Relaxed structures from a DFT study of these cases:
- the reaction Si* + F* + HI(g) → SiI* + HF(g) at a top Si atom (originally bonded to 3 O and 1 F) on α-cristobalite SiO2(101) with 4.9 F per nm²
- the reaction Si* + F* + SiI4(g) → SiI* + SiFI3(g) at a top Si atom (originally bonded to 3 O and 1 F) on α-cristobalite SiO2(101) with 4.9 F per nm²
- a top Si atom (originally bonded to 3 O and 1 F) carrying 1 I (the surface has 1 F fewer) on α-cristobalite SiO2(101) with 4.9 F per nm²

They can include metastable forms and reference structures, such as a clean host or a free molecule. Learned potentials proposed many of the starting structures, and made any amorphous part.

A slab (F7H8IO56Si32), relaxed in r2SCAN+rVV10 with the first 40 atoms held:
104
Lattice="12.8567 0 0 -2.0524 12.6918 0 0 0 27.5" pbc="T T F"
H 7.08 2.814 6
H 3.353 5.987 6
H -0.375 9.16 6
H 8.755 12.333 6
H 1.73 0.184 6.474
H 10.859 3.357 6.474
H 7.132 6.53 6.474
H 3.405 9.703 6.474
O 5.86 1.102 7.332
O 2.133 4.275 7.332
O 11.262 7.448 7.332
O 7.535 10.621 7.332
Si 6.589 2.542 7.355
Si 2.862 5.715 7.355
Si -0.866 8.888 7.355
Si 8.264 12.061 7.355
Si 2.254 0.295 7.843
O 9.267 0.518 7.773
Si 11.383 3.467 7.843
O 5.539 3.691 7.773
Si 7.656 6.64 7.843
O 1.812 6.864 7.773
Si 3.929 9.813 7.843
O 10.941 10.037 7.773
O 0 2.816 7.898
O 9.129 5.989 7.898
O 5.402 9.162 7.898
O 1.675 12.335 7.898
Si 5.232 0.017 8.345
O 2.383 1.84 8.29
Si 1.505 3.19 8.345
O 11.512 5.013 8.29
Si 10.634 6.363 8.345
O 7.785 8.186 8.29
Si 6.907 9.536 8.345
O 4.058 11.358 8.29
O 7.806 2.577 8.414
O 4.078 5.75 8.414
O 0.351 8.923 8.414
O 9.481 12.096 8.414
Si 9.103 1.719 8.844
Si 5.376 4.891 8.846
Si 1.649 8.064 8.845
Si 10.779 11.238 8.846
O 10.408 2.674 8.866
O 6.68 5.847 8.865
O 2.952 9.02 8.865
O -0.774 12.193 8.865
O 5.262 0.642 9.834
O 1.533 3.82 9.832
O 10.667 6.994 9.832
O 6.939 10.17 9.831
O 8.898 1.127 10.33
O 5.179 4.299 10.332
O 1.45 7.466 10.328
O 10.581 10.648 10.334
Si 4.716 0.4 11.331
Si 0.999 3.561 11.331
O 9.374 5.293 11.326
Si 10.117 6.727 11.324
O 5.636 8.474 11.321
Si 6.385 9.904 11.322
O 0.262 2.125 11.356
O 1.905 11.666 11.366
O 3.69 1.584 11.718
O -0.048 4.72 11.736
O 9.073 7.887 11.73
O 5.346 11.067 11.732
Si 9.522 1.284 11.814
Si 5.795 4.464 11.818
Si 2.066 7.632 11.815
Si -1.664 10.804 11.823
O 10.994 0.626 11.862
O 7.264 3.797 11.885
O 3.534 6.967 11.887
O -0.194 10.143 11.891
O 9.668 2.838 12.227
O 5.947 6.021 12.218
O 2.217 9.191 12.208
O -1.52 12.357 12.243
Si 12.493 0.997 12.318
Si 8.771 4.169 12.308
Si 5.042 7.347 12.304
Si 1.312 10.515 12.321
O 5.941 0.441 12.379
O 2.225 3.626 12.377
O 11.332 6.769 12.385
O 7.601 9.939 12.383
O 8.548 0.513 12.837
Si 3.513 2.756 12.828
O 4.815 3.71 12.849
Si -0.217 5.925 12.797
O 1.08 6.876 12.838
Si 8.906 9.09 12.794
O 10.207 10.034 12.837
Si 5.185 12.273 12.795
F 12.482 1.541 13.792
F 8.807 4.724 13.778
F 5.078 7.901 13.775
F 1.343 11.022 13.808
F -0.422 5.337 14.235
F 8.695 8.499 14.229
F 4.967 11.686 14.231
I 3.182 1.831 15.019
